Relaxed surfaces of Ca2AlVO5 (Ima2)

Miller indices refer to the conventional cell with roughly a = 14.4 Å, b = 5.7 Å, c = 5.4 Å. A slab's termination, or an adsorbate's site, needn't be the most stable one. Unless it was free, the lattice is the bulk crystal's, which may come from another functional.

A (100) slab (8 Al, 16 Ca, 40 O and 8 V atoms), relaxed in r2SCAN with the first 32 atoms held:
72
Lattice="7.8131 0 0 0.3975 7.6576 0 0 0 28.0037" pbc="T T F"
O 0.101 1.091 11.307
Al 1.853 1.501 11.307
Al 6.396 2.076 11.307
O 6.901 3.793 11.307
O 4.207 4.92 11.307
Al 5.958 5.33 11.307
Al 2.688 5.905 11.307
O 3.193 7.622 11.307
O 5.547 1.778 12.799
O 2.217 2.312 12.804
O 1.839 5.606 12.799
O 6.322 6.141 12.804
Ca 4.018 0.145 13.32
Ca 3.966 3.71 13.325
Ca 0.31 3.974 13.32
Ca 8.071 7.539 13.325
O 1.916 0.055 14.694
O 7.859 1.949 14.679
O 6.022 3.884 14.694
O 4.151 5.778 14.679
V 2 1.968 14.892
V 5.906 1.968 14.892
V 2.198 5.797 14.892
V 6.105 5.797 14.892
O 5.823 0.055 15.09
O 3.952 1.949 15.105
O 2.115 3.884 15.09
O 8.058 5.778 15.105
Ca 0.111 0.145 16.464
Ca 7.872 3.71 16.458
Ca 4.217 3.974 16.464
Ca 4.164 7.539 16.458
O 5.809 0.144 7.672
O 3.909 1.969 7.704
O 2.101 3.973 7.672
O 8.014 5.798 7.704
V 1.995 1.977 7.849
V 6.1 5.806 7.849
V 5.886 1.964 7.899
V 2.178 5.793 7.899
O 1.88 0.021 7.964
O 7.84 1.975 8.011
O 5.985 3.849 7.964
O 4.132 5.804 8.011
Ca 3.953 0.132 9.174
Ca 3.946 3.777 9.17
Ca 0.245 3.96 9.174
Ca 8.052 7.605 9.17
O 5.539 1.792 9.824
O 2.181 2.339 9.827
O 1.831 5.621 9.824
O 6.287 6.168 9.827
O 1.678 1.769 16.992
O 6.133 2.271 16.987
O 5.783 5.598 16.992
O 2.426 6.099 16.987
Al 5.781 1.511 18.506
Al 2.47 2.062 18.508
Al 2.074 5.34 18.506
Al 6.576 5.891 18.508
O 4.013 1.092 18.582
O 3.001 3.787 18.581
O 0.305 4.921 18.582
O 7.106 7.615 18.581
O 1.503 1.796 19.937
O 6.117 2.443 19.941
O 5.608 5.625 19.937
O 2.41 6.272 19.941
Ca 0.329 0.01 20.421
Ca 7.958 3.522 20.432
Ca 4.434 3.838 20.421
Ca 4.25 7.351 20.432

A (010) slab (16 Al, 32 Ca, 80 O and 16 V atoms), relaxed in r2SCAN:
144
Lattice="10.6597 0 0 0 14.3372 0 0 0 26.2712" pbc="T T F"
O 0.971 0.063 7.817
O 6.3 0.063 7.817
O 0.971 7.106 7.817
O 6.3 7.106 7.817
O 4.559 3.584 8.219
O 9.889 3.584 8.219
O 2.676 9.198 8.601
O 8.006 9.198 8.601
O 2.676 12.308 8.601
O 8.006 12.308 8.601
Al 2.946 3.584 8.7
Al 8.276 3.584 8.7
Ca 5.127 8.693 8.843
Ca 10.457 8.693 8.843
Ca 5.127 12.813 8.843
Ca 10.457 12.813 8.843
V 2.387 7.282 8.866
V 7.717 7.282 8.866
V 2.387 14.224 8.866
V 7.717 14.224 8.866
Ca 0.004 1.696 9.082
Ca 5.334 1.696 9.082
Ca 0.004 5.472 9.082
Ca 5.334 5.472 9.082
O 2.321 2.081 9.213
O 7.651 2.081 9.213
O 2.321 5.088 9.213
O 7.651 5.088 9.213
Al 2.849 10.753 9.361
Al 8.179 10.753 9.361
O 4.629 10.753 9.73
O 9.959 10.753 9.73
O 3.977 7.221 10.159
O 9.307 7.221 10.159
O 3.977 14.285 10.159
O 9.307 14.285 10.159
O 1.36 7.444 10.51
O 6.69 7.444 10.51
O 1.36 14.062 10.51
O 6.69 14.062 10.51
O 1.909 10.753 10.898
O 7.239 10.753 10.898
O 5.166 2.106 11.349
O 10.496 2.106 11.349
O 5.166 5.063 11.349
O 10.496 5.063 11.349
Al 0.149 10.753 11.297
Al 5.479 10.753 11.297
Ca 2.564 1.546 11.501
Ca 7.894 1.546 11.501
Ca 2.564 5.622 11.501
Ca 7.894 5.622 11.501
V 5.194 0.036 11.72
V 10.524 0.036 11.72
V 5.194 7.132 11.72
V 10.524 7.132 11.72
Ca 2.635 8.757 11.941
Ca 7.965 8.757 11.941
Ca 2.635 12.749 11.941
Ca 7.965 12.749 11.941
O 5.038 9.266 12.091
O 10.367 9.266 12.091
O 5.038 12.24 12.091
O 10.367 12.24 12.091
Al 0.173 3.584 12.194
Al 5.503 3.584 12.194
O 1.952 3.584 12.526
O 7.282 3.584 12.526
O 3.759 0.226 13.031
O 9.089 0.226 13.031
O 3.759 6.943 13.031
O 9.089 6.943 13.031
O 1.093 0.208 13.22
O 6.423 0.208 13.22
O 1.093 6.961 13.22
O 6.423 6.961 13.22
O 4.61 3.584 13.75
O 9.94 3.584 13.75
Al 2.83 3.584 14.08
Al 8.16 3.584 14.08
O 2.347 9.257 14.176
O 7.677 9.257 14.176
O 2.347 12.249 14.176
O 7.677 12.249 14.176
Ca 5.253 8.768 14.324
Ca 10.583 8.768 14.324
Ca 5.253 12.738 14.324
Ca 10.583 12.738 14.324
V 2.491 0.051 14.543
V 7.821 0.051 14.543
V 2.491 7.118 14.543
V 7.821 7.118 14.543
Ca 5.207 1.527 14.756
Ca 10.537 1.527 14.756
Ca 5.207 5.641 14.756
Ca 10.537 5.641 14.756
O 2.468 2.098 14.912
O 7.797 2.098 14.912
O 2.468 5.071 14.912
O 7.797 5.071 14.912
Al 2.761 10.753 14.972
Al 8.091 10.753 14.972
O 4.52 10.753 15.369
O 9.85 10.753 15.369
O 3.97 7.457 15.738
O 9.3 7.457 15.738
O 3.97 14.049 15.738
O 9.3 14.049 15.738
O 1.246 7.21 16.134
O 6.576 7.21 16.134
O 1.246 14.296 16.134
O 6.576 14.296 16.134
O 1.892 10.753 16.531
O 7.222 10.753 16.531
Al 0.113 10.753 16.912
Al 5.442 10.753 16.912
O 4.902 2.076 17.048
O 10.232 2.076 17.048
O 4.902 5.092 17.048
O 10.232 5.092 17.048
Ca 2.585 1.695 17.19
Ca 7.915 1.695 17.19
Ca 2.585 5.474 17.19
Ca 7.915 5.474 17.19
V 4.965 7.279 17.407
V 10.295 7.279 17.407
Ca 2.368 8.689 17.436
Ca 7.697 8.689 17.436
Ca 2.368 12.817 17.436
Ca 7.697 12.817 17.436
V 4.965 14.227 17.407
V 10.295 14.227 17.407
Al 0.192 3.584 17.559
Al 5.522 3.584 17.559
O 5.265 9.196 17.669
O 10.595 9.196 17.669
O 5.265 12.31 17.669
O 10.595 12.31 17.669
O 1.804 3.584 18.041
O 7.134 3.584 18.041
O 3.546 0.065 18.457
O 8.876 0.065 18.457
O 3.546 7.103 18.457
O 8.876 7.103 18.457

A (011) slab (8 Al, 16 Ca, 40 O and 8 V atoms, net moment 2 μB), relaxed in r2SCAN with the first 29 atoms held:
72
Lattice="7.8131 0 0 -3.9065 7.1686 0 0 0 30.3352" pbc="T T F"
O 1.819 2.088 12.736
O 1.819 5.081 12.736
Al -1.814 3.584 12.973
V 1.602 0 13.081
V 5.509 0 13.081
O 7.461 0.213 13.1
O -0.352 6.956 13.1
O 5.149 2.093 13.271
O -2.664 5.076 13.271
Al 1.455 3.584 13.548
O -0.296 3.584 13.958
Ca 3.62 1.572 14.904
Ca 3.62 5.596 14.904
O 1.519 0.198 14.994
O 1.519 6.971 14.994
O 2.398 3.584 15.085
Ca -0.537 1.567 15.168
Ca -0.537 5.602 15.168
O 5.527 2.088 16.565
O -2.286 5.081 16.565
Al 1.893 3.584 16.802
V 1.404 0 16.91
V 5.31 0 16.91
O 3.356 0.213 16.928
O 3.356 6.956 16.928
O 1.044 2.093 17.1
O 1.044 5.076 17.1
Al 5.163 3.584 17.377
O 3.412 3.584 17.786
Ca 0.157 5.285 7.875
O -1.726 5.082 8.917
O 3.834 0.031 9.015
O 6.082 2.1 8.998
Al 2.438 3.462 9.138
V 5.799 0.328 9.225
O 3.733 7.02 9.345
V -2.093 7.078 9.332
O 1.522 4.901 9.539
O 1.783 1.93 9.623
Al 5.632 3.616 9.728
O 3.921 3.601 10.148
Ca -0.001 1.636 11.027
O 5.534 0.223 11.127
Ca -0.004 5.577 11.129
O -2.125 6.873 11.169
Ca 3.564 1.592 11.328
O -1.25 3.6 11.277
Ca 3.493 5.614 11.266
O 5.223 0.177 18.823
Ca -0.462 1.596 18.771
Ca -0.464 5.577 18.765
O -2.556 6.941 18.837
O -1.716 3.597 18.897
Ca 3.171 1.578 19.001
Ca 3.137 5.601 18.955
O 1.381 2.021 20.372
O 1.458 5.076 20.457
O 7.119 0.151 20.632
Al 5.595 3.605 20.623
O -0.734 6.991 20.701
V 5.095 0.005 20.768
V -2.67 7.037 20.785
O 4.708 2.119 20.896
O 4.68 5.083 20.851
Al 1.051 3.543 21.244
O -0.705 3.481 21.508
Ca 3.147 1.438 22.445
Ca 2.955 5.442 22.358
O 1.117 0.184 22.536
Ca -0.753 1.488 22.499
O 5.359 0.079 22.671
O 2.071 3.428 22.674

A (110) slab (8 Al, 16 Ca, 40 O and 8 V atoms), relaxed in r2SCAN with the first 30 atoms held:
72
Lattice="8.1639 0 0 -3.5484 10.0518 0 0 0 25.4729" pbc="T T F"
Ca 1.309 0.475 10.864
Ca -0.465 5.5 10.864
Al 2.469 3.498 11.032
Al 0.695 8.524 11.032
O 0.753 3.292 11.25
O -1.021 8.318 11.25
O 7.038 1.112 11.346
O 5.263 6.138 11.346
O 6.129 3.615 11.365
O 4.355 8.641 11.365
Ca 4.852 1.725 12.335
O 3.373 4.217 12.337
Ca 3.078 6.751 12.335
O 1.599 9.243 12.337
V 5.382 4.806 12.736
V 3.608 9.832 12.736
O 0.93 0.566 13.129
Ca -0.436 2.756 13.141
O -0.844 5.592 13.129
Ca -2.21 7.782 13.141
O 6.409 0.943 14.133
O 5.516 3.457 14.104
O 4.634 5.969 14.133
O 3.742 8.483 14.104
O 3.558 1.494 14.22
O 1.783 6.52 14.22
Al 2.07 0.619 14.444
Al 0.295 5.645 14.444
Ca 3.098 4.004 14.608
Ca 1.324 9.03 14.608
V 1.465 0.551 7.829
O 3.012 1.44 7.804
O 1.236 6.162 7.89
Ca 1.076 3.862 8.031
Ca -0.278 7.775 8.128
O 0.253 1.512 8.83
O -2.361 9.111 8.823
O -0.763 4.071 9.034
O 5.612 1.953 9.105
O -1.697 6.511 9.098
O 3.741 7.297 9.101
Al 4.073 1.212 9.208
Al 2.339 6.286 9.217
Ca 5.192 4.568 9.432
Ca 3.265 9.705 9.409
O 0.873 9.497 9.493
O 2.745 4.551 9.576
V 5.397 7.614 10.038
V 7.218 2.552 10.078
O 3.186 1.868 10.632
O 1.406 6.927 10.628
O 0.774 3.925 14.862
O -1.042 8.967 14.854
V 5.338 2.037 15.408
V 3.561 7.021 15.416
O 1.241 1.239 15.933
O -0.5 6.308 15.921
Ca 5.742 4.903 16.05
Ca 3.807 9.962 16.044
Al 0.463 2.84 16.266
Al -1.336 7.895 16.267
O 5.13 0.5 16.403
O 6.913 2.727 16.377
O 5.16 7.493 16.369
O 2.497 8.116 16.408
O 3.185 5.531 16.615
O 4.091 3.056 16.667
Ca 3.244 0.733 17.332
Ca 1.155 6.929 17.512
O -0.442 8.536 17.601
O 1.277 3.39 17.738
V 2.909 4.082 17.654

A (101) slab (12 Al, 24 Ca, 60 O and 12 V atoms), relaxed in r2SCAN with the first 40 atoms held:
108
Lattice="8.1639 0 0 3.9288 10.5174 0 0 0 29.522" pbc="T T F"
Ca 5.176 4.148 12.022
Ca 7.14 9.406 12.022
V 5.528 0.827 12.505
V 7.492 6.085 12.505
O 7.537 0.495 13.135
Ca 7.812 2.775 13.095
O 2 2.982 13.139
O 9.502 5.754 13.135
Ca 9.776 8.034 13.095
O 3.964 8.241 13.139
O 5.394 2.335 13.694
O 7.358 7.593 13.694
O 6.745 4.854 13.84
O 8.71 10.113 13.84
Al 2.241 4.536 13.993
Al 4.206 9.795 13.993
O 3.958 4.775 14.174
O 5.922 10.034 14.174
Ca 3.182 1.455 14.497
Ca 5.146 6.714 14.497
V 5.623 3.734 15.002
V 7.587 8.993 15.002
Ca 6.058 0.769 15.611
O 7.353 2.668 15.633
O 9.679 4.339 15.639
Ca 8.022 6.027 15.611
O 9.317 7.926 15.633
O 11.643 9.598 15.639
O 4.502 2.642 16.19
O 6.466 7.901 16.19
O 5.837 5.112 16.33
O 7.801 10.371 16.33
Al 8.841 2.987 16.478
Al 10.805 8.246 16.478
O 1.816 1.686 16.675
O 3.781 6.945 16.675
Ca 3.402 4.704 17.017
Ca 5.366 9.962 17.017
V 3.754 1.383 17.5
V 5.718 6.641 17.5
V 7.446 0.132 7.762
V 9.41 5.391 7.762
O 3.062 5.155 8.254
O 5.027 10.413 8.254
Ca 1.476 2.112 8.366
Ca 3.441 7.371 8.366
O 3.596 2.337 8.517
O 8.418 4.133 8.507
O 5.561 7.596 8.517
O 10.383 9.392 8.507
O 7.169 1.684 8.644
O 9.133 6.942 8.644
Al 3.979 3.905 9.116
Al 5.944 9.164 9.116
Ca 4.852 0.888 9.544
O 5.646 4.212 9.472
Ca 6.816 6.147 9.544
O 7.611 9.471 9.472
V 7.294 3.159 9.906
V 9.258 8.418 9.906
O 0.967 2.132 10.632
O 2.932 7.391 10.632
Ca 7.843 0.247 10.779
O 3.237 3.89 10.794
Ca 9.808 5.506 10.779
O 5.201 9.148 10.794
O 6.296 2.065 11.201
O 8.26 7.324 11.201
O 7.673 4.547 11.264
O 9.637 9.806 11.264
Al 2.46 2.451 11.493
Al 4.425 7.71 11.493
O 3.6 1.153 11.73
O 5.564 6.412 11.73
Ca 6.022 3.328 17.993
Ca 7.986 8.587 17.993
O 5.802 1.045 18.09
O 7.766 6.304 18.09
O 8.398 3.536 18.171
O 10.362 8.795 18.171
O 3.634 2.906 18.669
O 5.598 8.165 18.669
O 3.031 0.149 18.824
O 4.996 5.407 18.824
Al 8.653 5.114 18.985
Al 10.618 10.373 18.985
O 0.23 0.068 19.293
O 2.195 5.326 19.293
Ca 1.468 2.033 19.668
Ca 3.432 7.292 19.668
V 3.919 4.268 20.068
V 5.883 9.527 20.068
O 5.579 3.183 20.485
O 7.543 8.442 20.485
Ca 4.173 1.344 20.618
Ca 6.137 6.602 20.618
O 7.909 4.92 20.662
O 9.874 10.179 20.662
O 2.81 3.207 21.138
Al 7.137 3.412 21.059
O 4.774 8.466 21.138
Al 9.101 8.67 21.059
O 2.213 0.315 21.296
O 4.177 5.574 21.296
O 8.075 2.153 21.588
O 10.04 7.411 21.588
Ca 1.965 5.209 21.781
Ca 3.93 10.467 21.781

A (301) slab (12 Al, 24 Ca, 60 O and 12 V atoms), relaxed in r2SCAN with the first 42 atoms held:
108
Lattice="11.0608 0 0 -2.6967 10.8986 0 0 0 26.5793" pbc="T T F"
Ca 4.804 1.481 11.235
Ca 3.456 6.93 11.235
O 4.73 3.761 11.509
O 3.381 9.211 11.509
V 1.968 0.541 11.803
V 0.619 5.99 11.803
O 9.067 2.805 11.954
O 7.718 8.254 11.954
O 6.873 0.961 12.256
O 5.525 6.41 12.256
Ca 8.758 5.028 12.442
Ca 7.41 10.477 12.442
O 0.541 1.595 12.552
O -0.807 7.044 12.552
O 0.125 4.41 12.86
Al 5.253 4.735 12.854
O -1.224 9.859 12.86
Al 3.905 10.185 12.854
Ca 2.323 3.332 13.004
Ca 0.975 8.782 13.004
O 3.306 1.276 13.29
O 1.958 6.726 13.29
V -0.62 2.74 13.582
V -1.969 8.189 13.582
O 6.669 4.241 13.737
O 5.321 9.691 13.737
O 3.89 4.767 14.034
O 2.542 10.217 14.034
Ca 7.42 2.128 14.239
Ca 6.072 7.577 14.239
O 9.67 1.092 14.322
O 8.322 6.541 14.322
Al 4.21 0.651 14.642
O 9.271 3.858 14.626
Al 2.861 6.1 14.642
O 7.923 9.307 14.626
Ca 0.977 0.431 14.793
Ca -0.371 5.88 14.793
O 0.902 2.711 15.067
O -0.446 8.161 15.067
V 7.853 4.94 15.361
V 6.505 10.389 15.361
O 7.098 0.504 7.65
O 5.749 5.953 7.65
Ca 8.669 2.219 7.921
Ca 7.32 7.668 7.921
O 8.444 4.354 8.296
O 7.095 9.804 8.296
O 2.983 5.076 8.414
O 1.634 10.525 8.414
V 5.659 0.975 8.466
V 4.31 6.424 8.466
O -0.377 1.763 8.763
O -1.726 7.212 8.763
Ca 2.509 0.903 8.936
Ca 1.16 6.353 8.936
O 4.444 2.358 8.979
O 3.096 7.808 8.979
Al 10.417 0.13 9.344
Ca 6.343 4.202 9.259
Al 9.068 5.579 9.344
Ca 4.995 9.651 9.259
O 7.082 2.144 9.737
O 5.733 7.593 9.737
V 3.323 3.935 9.924
V 1.975 9.385 9.924
O -0.52 5.212 10.233
O -1.868 10.661 10.233
O 9.046 0.27 10.551
Ca 0.09 3.047 10.626
O 7.697 5.72 10.551
Ca -1.258 8.496 10.626
O 2.387 2.293 10.742
O 1.039 7.743 10.742
O 2.093 5.058 10.965
O 0.745 10.507 10.965
Al 8.047 1.636 11.098
Al 6.698 7.085 11.098
O 5.349 1.741 15.44
O 4.001 7.191 15.44
O 3.051 0.021 15.84
O 1.703 5.47 15.84
Ca 4.987 3.961 15.942
Ca 3.639 9.41 15.942
O 7.725 0.47 16.25
O 6.377 5.919 16.25
Al 1.536 3.743 16.376
Al 0.187 9.192 16.376
Ca 9.748 2.357 16.482
O 7.335 3.216 16.452
Ca 8.4 7.806 16.482
O 5.987 8.665 16.452
O 10.557 0.244 16.772
O 9.208 5.694 16.772
O 3.116 3.322 16.923
O 1.768 8.771 16.923
V 6.555 1.622 16.96
V 5.206 7.071 16.96
O 0.11 3.801 17.445
O -1.239 9.25 17.445
Al -0.628 5.289 17.904
Al -1.976 10.738 17.904
Ca 3.402 1.445 18.019
Ca 2.053 6.895 18.019
O 5.651 1.459 18.35
O 4.303 6.909 18.35
O 1.52 0.936 18.838
O 0.172 6.385 18.838

A (211) slab (8 Al, 16 Ca, 40 O and 8 V atoms), relaxed in r2SCAN with the first 27 atoms held:
72
Lattice="7.6679 0 0 -0.2025 8.1614 0 0 0 27.9855" pbc="T T F"
O 5.605 0.766 11.711
Ca 3.555 5.042 11.914
Ca 7.113 5.16 12.119
O 1.207 1.032 12.19
O 1.48 3.89 12.629
Al 1.834 7.725 12.623
O 5.314 3.516 12.833
O 5.403 6.307 13.137
Al 5.061 8.015 13.155
Ca 7.389 2.29 13.411
O 3.522 0.052 13.52
Ca 3.279 2.398 13.622
O 1.005 6.565 13.621
V 1.36 4.635 14.444
V 5.194 4.636 14.444
O 3.275 4.817 14.363
O 6.168 0.603 14.532
O 7.109 4.469 14.553
O 1.569 2.631 15.138
Ca 7.186 6.907 15.34
Ca 3.076 7.025 15.546
O 4.839 2.897 15.617
Al 5.668 1.429 16.05
O 5.111 5.755 16.056
O 1.277 5.381 16.259
O 1.569 0.01 16.564
Al 1.227 1.718 16.582
O 7.499 1.007 7.475
O 3.589 1.222 7.546
V 1.752 0.611 7.745
V 5.556 0.825 7.721
O 5.97 4.689 7.88
O 1.868 7.105 8.339
Ca 7.527 3.235 8.517
Ca 3.963 3.611 8.567
O 5.263 7.463 8.917
O 5.559 2.034 9.162
Al 5.92 5.839 9.17
O 1.561 1.587 9.38
O 1.899 4.402 9.567
Al 1.488 6.097 9.713
Ca 3.725 0.456 9.999
O 7.436 6.271 10.075
Ca 7.296 0.464 10.234
O 5.097 4.786 10.361
O 7.321 2.969 10.923
V 1.586 2.767 10.956
V 5.409 2.783 11.046
O 3.491 2.602 11.078
O 2.346 6.882 11.109
Ca 3.269 4.167 16.756
O 4.775 0.219 16.937
O 7.151 1.897 16.941
Ca 6.937 4.23 17.021
O 6.932 6.737 17.797
O 3.107 6.319 17.937
V 1.16 6.54 17.871
V 5.032 6.552 17.874
O 2.123 2.471 17.961
Ca 3.313 0.559 18.658
O 5.331 4.565 18.697
O 0.889 4.856 18.9
Ca 6.92 0.864 19.252
Al 1.492 3.314 19.466
O 4.903 1.759 19.568
Al 4.55 3.367 19.637
O 1.18 7.46 19.671
O 4.99 7.081 19.788
Ca 6.94 5.887 19.999
O 0.231 2.512 20.245
Ca 2.942 6.1 20.187
O 3.028 3.844 20.28

A (501) slab (20 Al, 40 Ca, 100 O and 20 V atoms, net moment 0.7 μB), relaxed in r2SCAN with the first 80 atoms held:
180
Lattice="11.2273 0 0 -3.057 15.1286 0 0 0 29.3915" pbc="T T F"
Al -0.578 5.194 11.895
Al 5.035 5.194 11.895
O 1.139 13.056 11.959
O 6.752 13.056 11.959
Ca -0.02 8.667 12.311
Ca 5.594 8.667 12.311
V -0.252 11.798 12.412
V 5.361 11.798 12.412
Ca -0.483 14.828 12.56
Ca 5.13 14.828 12.56
O 4.677 3.638 12.732
O 10.291 3.638 12.732
O 0.341 0.097 12.938
O 5.955 0.097 12.938
O -1.618 10.522 12.873
O 3.996 10.522 12.873
O 0.241 6.207 13.049
O 5.855 6.207 13.049
Al 3.136 2.836 13.164
Al 8.75 2.836 13.164
O 1.163 10.714 13.237
O 6.776 10.714 13.237
Ca 2.474 6.304 13.589
Ca 8.087 6.304 13.589
V 2.605 9.452 13.674
V 8.218 9.452 13.674
Ca 2.737 12.503 13.817
Ca 8.35 12.503 13.817
O 3.575 1.29 13.996
O 9.189 1.29 13.996
O -1.594 8.166 14.124
O 4.02 8.166 14.124
O -0.645 12.883 14.204
O 4.969 12.883 14.204
O 2.312 3.861 14.306
O 7.926 3.861 14.306
Al 5.135 0.502 14.42
Al 10.749 0.502 14.42
O 1.239 8.364 14.484
O 6.852 8.364 14.484
Ca 0.08 3.974 14.836
Ca 5.694 3.974 14.836
V -0.152 7.105 14.937
V 5.461 7.105 14.937
Ca -0.383 10.135 15.085
Ca 5.23 10.135 15.085
O 1.72 14.074 15.257
O 7.334 14.074 15.257
O 4.096 5.829 15.398
O 9.709 5.829 15.398
O 2.998 10.532 15.464
O 8.612 10.532 15.464
O 0.341 1.515 15.574
O 5.955 1.515 15.574
Al 0.18 13.272 15.689
Al 5.793 13.272 15.689
O 1.263 6.022 15.762
O 6.877 6.022 15.762
Ca 2.574 1.611 16.114
Ca 8.187 1.611 16.114
V 2.705 4.759 16.199
V 8.318 4.759 16.199
Ca 2.837 7.81 16.343
Ca 8.45 7.81 16.343
O 0.618 11.726 16.521
O 6.232 11.726 16.521
O 4.12 3.473 16.649
O 9.733 3.473 16.649
O -0.545 8.19 16.729
O 5.069 8.19 16.729
O -0.645 14.297 16.831
O 4.969 14.297 16.831
Al 2.179 10.938 16.945
Al 7.792 10.938 16.945
O 1.339 3.671 17.01
O 6.952 3.671 17.01
Ca -2.877 14.41 17.361
Ca 2.737 14.41 17.361
V -0.052 2.413 17.462
V 5.561 2.413 17.462
Ca 2.358 8.818 7.791
Ca 7.961 8.81 7.786
O 0.235 8.881 8.101
O 5.832 8.875 8.093
O 2.866 2.683 8.856
O 8.48 2.683 8.858
Ca 0.094 6.732 8.95
Ca 5.703 6.729 8.954
O 3.355 10.229 9.038
O 8.966 10.22 9.034
O 2.351 6.91 9.166
O 7.952 6.912 9.175
Al -0.648 9.673 9.391
Al 4.966 9.674 9.392
Ca -0.237 13.186 9.868
Ca 5.376 13.185 9.867
V 2.673 1.423 9.997
V 8.287 1.423 9.998
Ca 2.365 4.517 10.003
Ca 7.978 4.52 9.999
O 1.324 0.181 10.246
O 6.938 0.181 10.245
O 0.198 4.882 10.361
O 5.809 4.878 10.36
O -0.953 8.131 10.355
O 4.66 8.134 10.357
O 0.14 10.862 10.446
O 5.758 10.861 10.444
O 4.064 0.376 10.679
O 9.678 0.375 10.678
Al 3.062 7.451 10.697
Al 8.674 7.452 10.698
Ca 2.42 10.915 10.992
Ca 8.037 10.913 10.99
V 2.481 14.158 11.031
V 8.094 14.158 11.031
Ca 0.045 1.922 11.416
Ca 5.658 1.922 11.415
O 3.423 5.89 11.522
O 9.037 5.89 11.522
O -1.675 12.89 11.553
O 3.939 12.89 11.552
O 2.29 2.479 11.652
O 7.903 2.478 11.653
O 2.208 8.509 11.772
O 7.823 8.51 11.776
Ca -0.304 5.49 17.589
Ca 5.31 5.49 17.589
O 1.803 9.382 17.762
O 7.416 9.382 17.762
O 4.193 1.124 17.913
O 9.807 1.124 17.913
O 3.057 5.875 17.919
O 8.671 5.875 17.919
O 3.056 11.891 18.09
O 8.67 11.891 18.091
O 1.491 1.342 18.204
O 7.105 1.342 18.204
Al 0.281 8.554 18.227
Al 5.894 8.554 18.227
V -0.211 15.062 18.616
V 5.403 15.062 18.617
Ca -0.315 12.122 18.672
Ca 5.299 12.122 18.672
Ca 2.901 3.214 18.809
Ca 8.514 3.214 18.809
O 1.222 13.797 19.049
O 6.836 13.796 19.049
O 0.624 7.028 19.072
O 6.237 7.028 19.072
O -0.47 3.555 19.157
O 5.144 3.555 19.157
Al 2.265 6.328 19.445
Al 7.879 6.328 19.445
O -0.479 9.663 19.359
O 5.134 9.663 19.36
O -1.568 13.999 19.409
O 4.046 13.999 19.409
Ca 2.851 9.729 19.842
Ca 8.465 9.729 19.842
V 2.669 12.801 19.849
V 8.282 12.801 19.85
O 1.884 4.735 20.133
O 7.498 4.736 20.133
O 3.06 7.581 20.317
O 8.673 7.581 20.317
O 1.317 11.45 20.448
O 6.931 11.45 20.449
Al 0.248 4.341 20.504
Al 5.862 4.341 20.504
O -1.579 11.586 20.772
O 4.035 11.586 20.771
V -0.135 10.551 21.046
V 5.479 10.55 21.047
Ca -0.635 7.249 21.323
Ca 4.978 7.249 21.324
O -0.573 5.163 21.673
O 5.04 5.164 21.674
O -0.075 9.313 22.152
O 5.535 9.314 22.154
